Relaxed structures: AgZn2InS4

In AgZn2InS4, one S atom in 16 was replaced by As or Se. All runs used one cell of 32 atoms, in which the atoms and the lattice relaxed.

AgZn2InS4 (I-42m), relaxed in r2SCAN+SOC:
{"group": "I-42m", "cell": {"a": 5.587, "c": 11.231}, "sites": [["Ag", "2a", 0, 0, 0], ["In", "2b", 0, 0, 0.5], ["S", "8i", 0.2455, 0.2455, 0.3637], ["Zn", "4d", 0, 0.5, 0.25]]}

AgZn2InS4 (I-42m), relaxed in HSE06:
{"group": "I-42m", "cell": {"a": 5.623, "c": 11.244}, "sites": [["Ag", "2a", 0, 0, 0], ["In", "2b", 0, 0, 0.5], ["S", "8i", 0.2441, 0.2441, 0.3645], ["Zn", "4d", 0, 0.5, 0.25]]}

AgZn2InS4 (I-42m), relaxed in CAM-B3LYP+SOC:
{"group": "I-42m", "cell": {"a": 5.635, "c": 11.276}, "sites": [["Ag", "2a", 0, 0, 0], ["In", "2b", 0, 0, 0.5], ["S", "8i", 0.2425, 0.2425, 0.3643], ["Zn", "4d", 0, 0.5, 0.25]]}

As substituting for S in AgZn2InS4 (I-42m), 1 in 16, relaxed in r2SCAN:
32
Lattice="5.5509 -5.5509 -0.0356 5.6048 5.6048 0 -5.6136 0.0088 11.3693" pbc="T T T"
Ag 5.53 -5.53 0.021
In 2.778 -2.778 -0.012
S 4.195 -1.398 1.477
S 1.436 1.444 1.54
S 7.003 1.41 1.477
S 4.161 4.169 1.54
Zn 5.572 -2.755 2.812
Zn 2.836 0.018 2.799
Zn 8.359 0.033 2.812
Zn 5.587 2.769 2.799
S 4.187 -4.187 4.103
As 1.429 -1.429 4.108
S 6.932 -1.327 4.108
S 4.192 1.412 4.103
In 5.557 0.047 5.64
Ag 2.832 -2.832 5.692
In 0.038 -0.038 5.736
Ag 2.811 2.793 5.7
S 1.289 -4.167 7.205
S 4.167 -1.289 7.205
S -1.462 -1.319 7.253
S 1.319 1.462 7.253
Zn -0.088 -2.745 8.498
Zn 2.745 0.088 8.498
Zn -2.852 0.031 8.561
Zn -0.031 2.852 8.561
S 1.373 -1.373 9.737
S -1.47 1.47 9.812
S 4.131 1.474 9.798
S 1.38 4.225 9.852
In 2.713 -2.712 11.321
Ag -0.028 0.028 11.295

As substituting for S in AgZn2InS4 (I-42m), 1 in 16, relaxed in PBEsol:
32
Lattice="5.503 -5.503 -0.0249 5.5459 5.5459 0 -5.5492 0.0033 11.3067" pbc="T T T"
Ag 5.482 -5.482 0.028
In 2.756 -2.756 -0.003
S 4.176 -1.372 1.473
S 1.403 1.417 1.524
S 6.918 1.37 1.473
S 4.129 4.143 1.524
Zn 5.516 -2.738 2.813
Zn 2.808 0.024 2.771
Zn 8.284 0.03 2.813
Zn 5.522 2.737 2.771
S 4.136 -4.136 4.109
As 1.443 -1.443 4.084
S 6.884 -1.338 4.099
S 4.132 1.414 4.095
In 5.506 0.04 5.615
Ag 2.805 -2.805 5.692
In 0.05 -0.05 5.697
Ag 2.776 2.77 5.671
S 1.308 -4.132 7.177
S -1.45 -1.333 7.207
S 4.132 -1.308 7.177
S 1.333 1.45 7.207
Zn -0.075 -2.732 8.453
Zn -2.812 0.017 8.518
Zn 2.732 0.075 8.453
Zn -0.017 2.812 8.518
S 1.353 -1.353 9.689
S -1.43 1.43 9.767
S 4.117 1.429 9.759
S 1.36 4.186 9.813
Ag -0.017 0.017 11.236
In 2.694 -2.694 11.261

As substituting for S in AgZn2InS4 (I-42m), 1 in 16, relaxed in r2SCAN+SOC:
32
Lattice="5.5507 -5.5507 -0.0364 5.6055 5.6055 0 -5.6147 0.0092 11.3646" pbc="T T T"
Ag 5.53 -5.53 0.02
In 2.778 -2.778 -0.013
S 4.195 -1.397 1.476
S 1.436 1.444 1.539
S 7.003 1.411 1.476
S 4.162 4.17 1.539
Zn 5.572 -2.754 2.809
Zn 2.836 0.018 2.799
Zn 8.359 0.034 2.809
Zn 5.588 2.77 2.799
S 4.187 -4.187 4.1
As 1.429 -1.429 4.108
S 6.932 -1.326 4.105
S 4.193 1.413 4.101
In 5.557 0.048 5.637
Ag 2.834 -2.834 5.69
In 0.037 -0.037 5.733
Ag 2.812 2.794 5.698
S 1.287 -4.166 7.201
S -1.463 -1.318 7.249
S 4.166 -1.287 7.201
S 1.318 1.463 7.249
Zn -0.089 -2.744 8.494
Zn 2.744 0.089 8.494
Zn -2.853 0.032 8.557
Zn -0.032 2.853 8.557
S 1.372 -1.372 9.734
S -1.471 1.471 9.808
S 4.13 1.476 9.793
S 1.379 4.227 9.847
In 2.712 -2.712 11.316
Ag -0.029 0.029 11.29

As substituting for S in AgZn2InS4 (I-42m), 1 in 16, relaxed in HSE06 (doubtful: a missing or small moment may come from starting with too little spin, or none):
32
Lattice="5.5798 -5.5798 -0.0444 5.6615 5.6615 0 -5.6656 0.0041 11.362" pbc="T T T"
Ag 5.565 -5.565 0.009
In 2.79 -2.79 -0.016
In 8.39 -2.728 -0.045
S 4.213 -1.408 1.456
S 7.07 1.449 1.456
S 1.459 1.46 1.53
S 4.201 4.202 1.53
Zn 5.612 -2.757 2.793
Zn 2.876 0.029 2.804
Zn 8.418 0.049 2.793
Zn 5.632 2.786 2.804
S 4.21 -4.21 4.091
As 1.41 -1.41 4.098
S 6.968 -1.307 4.101
S 4.234 1.427 4.109
In 5.597 0.064 5.632
Ag 2.854 -2.854 5.688
Ag 2.829 2.833 5.693
In 0.023 -0.023 5.752
S 1.27 -4.188 7.174
S -1.477 -1.319 7.239
S 4.188 -1.27 7.174
S 1.319 1.477 7.239
Zn -0.102 -2.758 8.497
Zn 2.758 0.102 8.497
Zn -2.881 0.037 8.555
Zn -0.037 2.881 8.555
S 1.384 -1.384 9.739
S -1.494 1.494 9.811
S 4.149 1.512 9.795
S 1.4 4.262 9.841
Ag -0.034 0.034 11.283

Se substituting for S in AgZn2InS4 (I-42m), 1 in 16, relaxed in r2SCAN:
32
Lattice="5.5998 -5.5998 -0.0074 5.6112 5.6112 0 -5.6129 0.0017 11.2674" pbc="T T T"
Ag 5.587 -5.587 0.005
In 2.802 -2.802 0.002
S 4.198 -1.422 1.508
S 1.43 1.445 1.518
S 7.033 1.413 1.508
S 4.166 4.181 1.518
Zn 5.607 -2.792 2.807
Zn 2.844 0.041 2.763
Zn 8.403 0.004 2.807
Zn 5.57 2.768 2.763
S 4.231 -4.231 4.07
Se 1.426 -1.426 4.123
S 6.976 -1.365 4.089
S 4.224 1.387 4.092
In 5.602 0.009 5.62
Ag 2.804 2.807 5.634
Ag 2.904 -2.904 5.743
In -0.024 0.024 5.665
S 1.342 -4.238 7.184
S -1.411 -1.36 7.18
S 4.238 -1.342 7.184
S 1.36 1.411 7.18
Zn -0.03 -2.789 8.44
Zn 2.789 0.03 8.44
Zn -2.827 0.002 8.473
Zn -0.002 2.827 8.473
S 1.411 -1.411 9.694
S -1.445 1.445 9.725
S 4.167 1.444 9.725
S 1.417 4.194 9.758
In 2.775 -2.775 11.237
Ag -0.009 0.009 11.23

Se substituting for S in AgZn2InS4 (I-42m), 1 in 16, relaxed in PBEsol:
32
Lattice="5.5534 -5.5534 -0.0052 5.5639 5.5639 0 -5.5639 0 11.184" pbc="T T T"
Ag 5.541 -5.541 0.005
In 2.779 -2.779 0.004
S 4.18 -1.394 1.493
S 1.401 1.417 1.5
S 6.957 1.384 1.493
S 4.147 4.163 1.5
Zn 2.82 0.044 2.742
Zn 5.52 2.743 2.742
Zn 5.561 -2.769 2.788
Zn 8.333 0.003 2.788
S 4.181 -4.181 4.047
Se 1.43 -1.43 4.095
S 6.935 -1.371 4.066
S 4.171 1.393 4.071
In -0.023 0.023 5.624
In 5.556 0.008 5.58
Ag 2.777 2.786 5.593
Ag 2.88 -2.88 5.701
S 1.35 -4.19 7.128
S -1.413 -1.368 7.121
S 4.19 -1.35 7.128
S 1.368 1.413 7.121
Zn -0.027 -2.768 8.378
Zn -2.8 -0.002 8.411
Zn 2.768 0.027 8.378
Zn 0.002 2.8 8.411
S 1.384 -1.384 9.628
S -1.413 1.413 9.66
S 4.151 1.413 9.661
S 1.392 4.172 9.693
Ag -0.006 0.006 11.15
In 2.753 -2.753 11.154

Se substituting for S in AgZn2InS4 (I-42m), 1 in 16, relaxed in r2SCAN+SOC:
32
Lattice="5.5987 -5.5987 -0.0074 5.6102 5.6102 0 -5.6118 0.0017 11.2637" pbc="T T T"
Ag 5.586 -5.586 0.005
In 2.801 -2.801 0.002
S 4.197 -1.421 1.507
S 1.43 1.445 1.517
S 7.031 1.413 1.507
S 4.166 4.18 1.517
Zn 5.606 -2.792 2.806
Zn 2.843 0.041 2.762
Zn 8.402 0.004 2.806
Zn 5.569 2.767 2.762
S 4.23 -4.23 4.069
Se 1.426 -1.426 4.122
S 6.975 -1.365 4.089
S 4.223 1.387 4.091
In 5.601 0.009 5.619
Ag 2.804 2.807 5.632
Ag 2.903 -2.903 5.741
In -0.024 0.024 5.663
S 1.342 -4.237 7.181
S -1.411 -1.36 7.177
S 4.237 -1.342 7.181
S 1.36 1.411 7.177
Zn -0.03 -2.788 8.437
Zn 2.788 0.03 8.437
Zn -2.826 0.002 8.47
Zn -0.002 2.826 8.47
S 1.41 -1.41 9.691
S -1.444 1.444 9.722
S 4.166 1.444 9.723
S 1.417 4.193 9.756
In 2.774 -2.774 11.233
Ag -0.009 0.009 11.226

Se substituting for S in AgZn2InS4 (I-42m), 1 in 16, relaxed in HSE06:
32
Lattice="5.6351 -5.6351 -0.0057 5.645 5.645 0 -5.6458 0.0008 11.2762" pbc="T T T"
Ag 5.625 -5.625 0.006
In 2.82 -2.82 0.002
S 4.216 -1.441 1.501
S 7.086 1.429 1.501
S 1.447 1.461 1.51
S 4.184 4.198 1.51
Zn 5.641 -2.812 2.813
Zn 2.863 0.041 2.765
Zn 8.457 0.004 2.813
Zn 5.604 2.781 2.765
S 4.262 -4.262 4.092
Se 1.421 -1.421 4.127
S 7.012 -1.367 4.103
S 4.259 1.386 4.107
In 5.638 0.007 5.628
Ag 2.82 2.825 5.638
Ag 2.9 -2.9 5.738
In -0.025 0.025 5.671
S 1.349 -4.274 7.181
S -1.408 -1.364 7.177
S 4.274 -1.349 7.181
S 1.364 1.408 7.177
Zn -0.025 -2.81 8.448
Zn 2.81 0.025 8.448
Zn -2.84 -0.001 8.479
Zn 0.001 2.84 8.479
S 1.43 -1.43 9.714
S -1.459 1.459 9.744
S 4.188 1.457 9.744
S 1.436 4.209 9.774
In 2.795 -2.795 11.248
Ag -0.006 0.006 11.241

Se substituting for S in AgZn2InS4 (I-42m), 1 in 16, relaxed in CAM-B3LYP+SOC:
32
Lattice="5.6474 -5.6474 -0.0056 5.6565 5.6565 0 -5.6577 0.0011 11.3078" pbc="T T T"
Ag 5.639 -5.639 0.005
In 2.826 -2.826 0.001
S 4.215 -1.454 1.509
S 7.11 1.442 1.509
S 1.46 1.473 1.517
S 4.184 4.197 1.517
Zn 5.653 -2.82 2.821
Zn 2.869 0.04 2.775
Zn 8.476 0.004 2.821
Zn 5.616 2.787 2.775
S 4.279 -4.279 4.104
Se 1.409 -1.409 4.132
S 7.017 -1.361 4.112
S 4.279 1.378 4.116
In 5.651 0.006 5.645
Ag 2.894 -2.894 5.743
In -0.025 0.025 5.688
Ag 2.824 2.832 5.654
S 1.345 -4.291 7.201
S -1.399 -1.358 7.2
S 4.291 -1.345 7.201
S 1.358 1.399 7.2
Zn -0.022 -2.818 8.472
Zn -2.845 -0.001 8.501
Zn 2.818 0.022 8.472
Zn 0.001 2.845 8.501
S 1.444 -1.444 9.741
S -1.47 1.47 9.769
S 4.188 1.468 9.77
S 1.449 4.207 9.797
In 2.803 -2.803 11.281
Ag -0.005 0.005 11.275
